Relaxed structures: YNb2Al4

In YNb2Al4, one Nb atom in 8 was replaced by Ta or W. All runs used one cell of 28 atoms, in which the atoms and the lattice relaxed.

Ta substituting for Nb in YNb2Al4 (I4/mmm), 1 in 8, relaxed in r2SCAN:
{"group": "I-42m", "cell": {"a": 9.739, "c": 10.925}, "sites": [["Al", "16j", 0.0559, 0.2498, 0.3755], ["Al", "16j", 0.0562, 0.2501, 0.875], ["Nb", "2a", 0, 0, 0], ["Nb", "4c", 0, 0.5, 0], ["Nb", "4d", 0, 0.5, 0.25], ["Nb", "4e", 0, 0, 0.2498], ["Ta", "2b", 0, 0, 0.5], ["Y", "8i", 0.2499, 0.2499, 0.1252]]}

Ta substituting for Nb in YNb2Al4 (I4/mmm), 1 in 8, relaxed in PBEsol:
{"group": "I-42m", "cell": {"a": 9.693, "c": 10.828}, "sites": [["Al", "16j", 0.0555, 0.2498, 0.3753], ["Al", "16j", 0.0557, 0.2501, 0.875], ["Nb", "2a", 0, 0, 0], ["Nb", "4c", 0, 0.5, 0], ["Nb", "4d", 0, 0.5, 0.25], ["Nb", "4e", 0, 0, 0.2496], ["Ta", "2b", 0, 0, 0.5], ["Y", "8i", 0.25, 0.25, 0.1252]]}

Ta substituting for Nb in YNb2Al4 (I4/mmm), 1 in 8, relaxed in HSE06:
{"group": "I-42m", "cell": {"a": 9.699, "c": 10.971}, "sites": [["Al", "16j", 0.0548, 0.2501, 0.3753], ["Al", "16j", 0.0548, 0.25, 0.875], ["Nb", "2a", 0, 0, 0], ["Nb", "4c", 0, 0.5, 0], ["Nb", "4d", 0, 0.5, 0.25], ["Nb", "4e", 0, 0, 0.2499], ["Ta", "2b", 0, 0, 0.5], ["Y", "8i", 0.2499, 0.2499, 0.1252]]}

W substituting for Nb in YNb2Al4 (I4/mmm), 1 in 8, relaxed in r2SCAN:
{"group": "I-42m", "cell": {"a": 9.704, "c": 10.903}, "sites": [["Al", "16j", 0.0553, 0.248, 0.3784], ["Al", "16j", 0.0572, 0.2499, 0.8754], ["Nb", "2a", 0, 0, 0], ["Nb", "4c", 0, 0.5, 0], ["Nb", "4d", 0, 0.5, 0.25], ["Nb", "4e", 0, 0, 0.2514], ["W", "2b", 0, 0, 0.5], ["Y", "8i", 0.2489, 0.2489, 0.1266]]}

W substituting for Nb in YNb2Al4 (I4/mmm), 1 in 8, relaxed in PBEsol:
{"group": "I-42m", "cell": {"a": 9.658, "c": 10.819}, "sites": [["Al", "16j", 0.0548, 0.248, 0.3778], ["Al", "16j", 0.0566, 0.25, 0.8752], ["Nb", "2a", 0, 0, 0], ["Nb", "4c", 0, 0.5, 0], ["Nb", "4d", 0, 0.5, 0.25], ["Nb", "4e", 0, 0, 0.251], ["W", "2b", 0, 0, 0.5], ["Y", "8i", 0.2489, 0.2489, 0.1263]]}

W substituting for Nb in YNb2Al4 (I4/mmm), 1 in 8, relaxed in HSE06:
{"group": "I-42m", "cell": {"a": 9.667, "c": 10.932}, "sites": [["Al", "16j", 0.0545, 0.2482, 0.3784], ["Al", "16j", 0.0562, 0.2498, 0.8756], ["Nb", "2a", 0, 0, 0], ["Nb", "4c", 0, 0.5, 0], ["Nb", "4d", 0, 0.5, 0.25], ["Nb", "4e", 0, 0, 0.2516], ["W", "2b", 0, 0, 0.5], ["Y", "8i", 0.2489, 0.2489, 0.1267]]}
